Relaxed point defects in Cu4Al4Si7Se10S8 (P1)

Each is one defect in a periodic cell, named by the atoms that it adds and removes. Nearby atoms may have rearranged, and its site needn't be the most stable one. Unless it was free, the lattice is the bulk crystal's, which may come from another functional.

S in place of one Se atom (Al8Cu8S17Se19Si14, charge -1, atomic moments summing to 0.3 μB), relaxed in r2SCAN:
66
Lattice="7.5808 7.5804 -0.0076 -7.5822 7.5819 0.0017 1.8863 -1.8992 12.9852" pbc="T T T"
Se -0.145 3.78 0.049
Se -0.143 11.358 0.048
Si -0.006 1.911 1.393
Si -0.026 5.656 1.373
Si -0.008 9.491 1.391
Si -0.007 13.234 1.374
Se 1.974 1.908 2.585
Se -5.679 5.687 2.646
Se -1.929 5.678 2.649
Se 1.89 5.697 2.629
Se 5.668 5.676 2.641
Se -1.973 9.47 2.609
Se 1.97 9.489 2.584
Se 5.606 9.465 2.597
Cu -1.839 3.762 4.112
Al 1.809 3.784 4.064
Cu -5.743 7.617 4.11
Al -1.82 7.588 4.076
Cu 1.837 7.617 4.106
Al 5.76 7.587 4.069
Cu -1.829 11.347 4.116
Al 1.812 11.358 4.074
S -3.828 3.853 5.301
S 3.749 3.86 5.282
S -3.755 7.503 5.3
S 3.824 7.503 5.293
S -0.017 0.071 5.44
S 0.01 3.713 5.438
S -0.017 7.653 5.44
S 0.014 11.292 5.45
Si -3.787 5.677 6.438
Si 3.783 5.677 6.43
Si 0.001 1.894 6.568
Si 0.001 9.47 6.577
S 1.962 5.692 7.542
S 5.601 5.649 7.553
S -5.608 5.695 7.551
S -1.971 5.661 7.565
S -1.821 1.932 7.698
S 1.834 1.856 7.674
S 1.819 9.419 7.704
S -1.812 9.503 7.72
Al 1.919 -0.076 8.917
Cu 1.933 3.837 8.856
Al -1.906 3.858 8.947
Cu -1.84 7.516 8.918
Al 1.874 7.481 8.939
Cu 5.647 7.516 8.856
Cu 1.935 11.422 8.862
Al 5.673 3.856 8.954
S 0.033 7.474 10.237
Se -0.002 0.015 10.314
Se 0.025 3.79 10.341
Se 0.024 11.349 10.343
Se 3.783 3.695 10.405
Se -3.776 7.687 10.364
Se 3.765 7.681 10.368
Se 3.794 11.287 10.406
Si 0.008 5.751 11.54
Si -3.76 5.714 11.577
Si 3.819 5.699 11.569
Si 7.558 5.693 11.599
Se -1.865 5.866 12.839
Si -5.669 5.668 12.928
Si 1.911 5.674 12.913
Se 5.671 5.801 12.889

Si in place of one Al atom (Al15Cu16S32Se40Si29, charge +1), relaxed in r2SCAN:
132
Lattice="15.163 -0.0015 -0.0093 -5.6959 5.6826 12.987 1.887 -9.4804 12.9882" pbc="T T T"
Se 1.94 -1.902 2.646
Se 9.539 -1.912 2.637
Se 13.247 -1.915 2.664
Se 5.702 -1.863 2.755
Cu 1.875 0.048 4.079
Si 5.785 -0.001 4.099
Cu 9.413 0.005 4.097
Al 13.36 0.005 4.078
S 3.919 -0.068 5.239
S 3.767 -3.727 5.297
S 11.343 -3.737 5.3
S 11.404 -0.08 5.287
S 15.193 -3.866 5.448
S 0.025 0.076 5.43
S 7.521 0.052 5.391
S 7.625 -3.87 5.451
Si 3.844 -1.927 6.439
Si 11.367 -1.906 6.421
Si 0.024 1.899 6.557
Si 7.554 1.915 6.573
S 9.541 -1.888 7.539
S 13.187 -1.917 7.536
S 2.011 -1.849 7.519
S 5.651 -1.917 7.557
S 9.389 1.834 7.662
S -1.804 1.925 7.679
S 1.855 1.867 7.681
S 5.736 1.923 7.685
Cu 1.949 -3.714 8.845
Cu 13.242 -0.06 8.846
Al 5.691 -3.736 8.926
Cu 9.523 -3.736 8.877
Al 13.258 -3.727 8.9
Al 1.931 -0.057 8.915
Cu 5.663 -0.06 8.872
Al 9.49 -0.094 8.913
Cu 1.945 3.841 8.879
Cu 9.507 3.825 8.859
Al -1.902 3.854 8.908
Al 5.667 3.866 8.917
Se 0.028 -3.799 10.314
Se 0 0.031 10.315
Se 7.576 0.027 10.335
Se 0.016 3.758 10.337
Se 7.588 3.754 10.334
Se 3.802 -7.483 10.389
Se 11.383 -7.479 10.386
Se 3.803 -3.88 10.391
Se 11.393 -3.898 10.398
Se 7.605 -3.819 10.351
Se 3.802 0.111 10.397
Se 11.374 0.095 10.373
Se -3.778 3.678 10.391
Se 3.803 3.687 10.411
Si 11.42 -1.896 11.542
Si -0.033 -1.886 11.564
Si 3.835 -1.888 11.552
Si 7.549 -1.892 11.581
Se 5.685 -9.381 12.911
Se 13.275 -9.363 12.919
Se -1.894 -1.778 12.914
Se 5.681 -1.786 12.919
Si 1.902 -1.919 12.986
Si 9.493 -1.925 12.99
Si -5.669 5.656 12.983
Si 1.911 5.659 12.97
Se 1.726 -5.702 13.051
Se 9.22 -5.738 13.097
Se 1.646 1.898 13.091
Se 9.329 1.873 13.059
Si 1.877 -7.555 14.41
Si 9.489 -7.586 14.424
Si 9.442 -3.852 14.424
Si 1.869 -3.849 14.412
Si 1.866 0.019 14.43
Si 9.462 0.02 14.425
Si 9.468 3.732 14.407
Si 1.926 3.751 14.408
Se 3.883 -7.558 15.553
Se 11.462 -7.586 15.585
Se 15.066 -7.596 15.594
Se 3.806 -3.784 15.619
Se 11.389 -3.802 15.613
Se -0.112 -0.002 15.613
Se 3.878 0.002 15.55
Se 7.476 -0.016 15.599
Se 11.462 -0.007 15.569
Se 7.484 -7.661 15.685
Se -0.05 -3.804 15.654
Se 7.524 -3.819 15.664
Cu 0.045 -5.719 17.12
Al 3.699 -5.692 17.051
Cu 7.601 -5.723 17.129
Al 11.3 -5.695 17.066
Al 0.068 -1.894 17.082
Cu 3.72 -1.865 17.087
Al 7.646 -1.891 17.08
Cu 11.3 -1.876 17.087
Cu 0.065 1.842 17.142
Al -3.878 1.869 17.063
Al 3.724 1.852 17.064
Cu 7.639 1.855 17.119
S 5.619 -5.627 18.294
S 13.221 -5.635 18.288
S -1.877 -1.982 18.284
S 5.702 -1.972 18.284
S 1.909 -5.76 18.428
S 9.476 -5.774 18.414
S 1.882 -1.832 18.433
S 9.459 -1.835 18.431
Si -1.909 -3.801 19.422
Si 5.665 -3.795 19.416
Si 9.482 -0.01 19.55
Si 1.903 -0.014 19.558
S -0.083 -3.82 20.532
S 3.854 -3.784 20.546
S 7.494 -3.821 20.525
S 11.436 -3.791 20.534
S -3.854 -0.04 20.683
S 0.071 0.028 20.675
S 3.724 -0.041 20.688
S 7.65 0.024 20.666
Cu -0.033 -1.963 21.845
Cu 7.549 -1.964 21.839
Al -3.775 -1.978 21.903
Al 3.805 -1.977 21.904
Se 1.88 -1.87 23.317
Se 9.464 -1.877 23.306
Si -1.861 -3.799 24.525
Si 1.848 -3.795 24.549
Si 5.739 -3.786 24.533
Si 9.437 -3.795 24.55

Al in place of one Si atom (Al17Cu16S32Se40Si27, charge -1), relaxed in r2SCAN:
132
Lattice="15.163 -0.0015 -0.0093 -5.6959 5.6826 12.987 1.887 -9.4804 12.9882" pbc="T T T"
Se 1.923 -1.9 2.646
Se 9.499 -1.898 2.637
Se 5.653 -1.911 2.667
Se 13.238 -1.909 2.652
Cu 1.832 0.033 4.101
Al 5.765 0.015 4.075
Cu 9.414 0.032 4.095
Al 13.35 0.009 4.072
S 3.748 -3.731 5.301
S 11.331 -3.733 5.294
S 3.821 -0.076 5.289
S 11.404 -0.081 5.28
S 7.604 -3.873 5.439
S 15.181 -3.868 5.435
S -0.01 0.07 5.445
S 7.57 0.073 5.436
Si 3.786 -1.9 6.42
Si 11.367 -1.904 6.413
Si 0.015 1.902 6.559
Si 7.585 1.901 6.556
S 5.611 -1.922 7.537
S 9.553 -1.888 7.546
S 13.19 -1.919 7.533
S 1.973 -1.888 7.554
S -1.815 1.941 7.686
S 1.825 1.87 7.711
S 5.776 1.941 7.697
S 9.415 1.862 7.685
Cu 5.665 -0.057 8.841
Cu 13.243 -0.055 8.838
Cu 1.94 -3.745 8.877
Al 5.675 -3.727 8.906
Cu 9.519 -3.743 8.871
Al 13.264 -3.728 8.897
Al 1.913 -0.072 8.904
Al 9.496 -0.074 8.898
Cu 9.501 3.846 8.875
Al -1.898 3.869 8.916
Cu 1.923 3.858 8.904
Al 5.702 3.895 8.912
Se 0.013 -3.816 10.342
Se 7.592 -3.814 10.336
Se -0.009 0.026 10.324
Se 7.574 0.03 10.317
Se 15.168 -7.554 10.353
Se 3.79 -7.486 10.375
Se 7.551 -7.544 10.367
Se 11.361 -7.485 10.383
Se 3.807 -3.902 10.402
Se 11.393 -3.899 10.388
Se 3.8 0.1 10.372
Se 11.379 0.101 10.368
Se -3.781 3.693 10.394
Se 3.817 3.677 10.397
Se 7.602 3.74 10.37
Se -0.009 3.762 10.375
Si 3.837 -1.892 11.534
Si 11.415 -1.895 11.526
Si -0.029 -1.891 11.57
Si 7.55 -1.887 11.565
Se 5.66 -9.365 12.931
Se 13.256 -9.352 12.923
Se -1.902 -1.774 12.904
Se 5.681 -1.774 12.906
Se 9.333 -5.701 13.049
Si 1.914 -1.921 12.982
Si 9.496 -1.921 12.974
Se 1.712 1.886 13.049
Se 9.356 1.887 13.037
Si -5.685 5.663 12.978
Si 1.919 5.659 12.971
Se 1.712 -5.702 13.055
Si 1.871 -7.562 14.407
Si 9.467 -7.565 14.401
Si 1.878 -3.847 14.414
Si 9.456 -3.844 14.409
Si 1.87 0.029 14.406
Si 9.469 0.029 14.398
Si 1.872 3.741 14.406
Si 9.463 3.739 14.4
Se 3.861 -7.593 15.545
Se 3.861 0.009 15.549
Se 7.487 -7.601 15.573
Se 11.458 -7.578 15.562
Se 15.053 -7.599 15.583
Se 3.801 -3.8 15.629
Se 7.546 -3.8 15.649
Se 11.389 -3.792 15.625
Se -0.106 -0.011 15.598
Se 7.49 0.012 15.56
Se 11.46 0.006 15.559
Se -0.044 -3.806 15.654
Cu 0.04 -5.728 17.114
Al 3.753 -5.733 17.059
Cu 7.606 -5.73 17.099
Al 11.286 -5.707 17.053
Al 0.068 -1.89 17.074
Cu 3.734 -1.864 17.082
Al 7.605 -1.858 17.061
Cu 11.303 -1.864 17.085
Al -3.878 1.871 17.063
Cu 0.044 1.857 17.119
Al 3.704 1.869 17.053
Cu 7.625 1.86 17.107
S 5.627 -5.731 18.247
S 5.716 -1.87 18.236
S 13.216 -5.628 18.279
S -1.876 -1.975 18.285
S 1.916 -5.781 18.402
S 9.48 -5.774 18.403
S 1.882 -1.821 18.415
S 9.446 -1.814 18.399
Si -1.912 -3.801 19.418
Al 5.671 -3.797 19.414
Si 9.467 -0.014 19.541
Si 1.898 -0.012 19.553
S -0.08 -3.816 20.522
S 11.428 -3.788 20.526
S 3.754 -3.776 20.582
S 7.596 -3.825 20.571
S 3.701 -0.053 20.702
S -3.87 -0.046 20.683
S 0.062 0.026 20.674
S 7.652 0.02 20.684
Cu -0.03 -1.968 21.847
Al -3.797 -1.983 21.903
Al 3.765 -2.017 21.908
Cu 7.547 -1.969 21.863
Si -1.865 -3.79 24.532
Si 5.73 -3.8 24.515
Si 1.838 -3.787 24.579
Si 9.421 -3.802 24.561
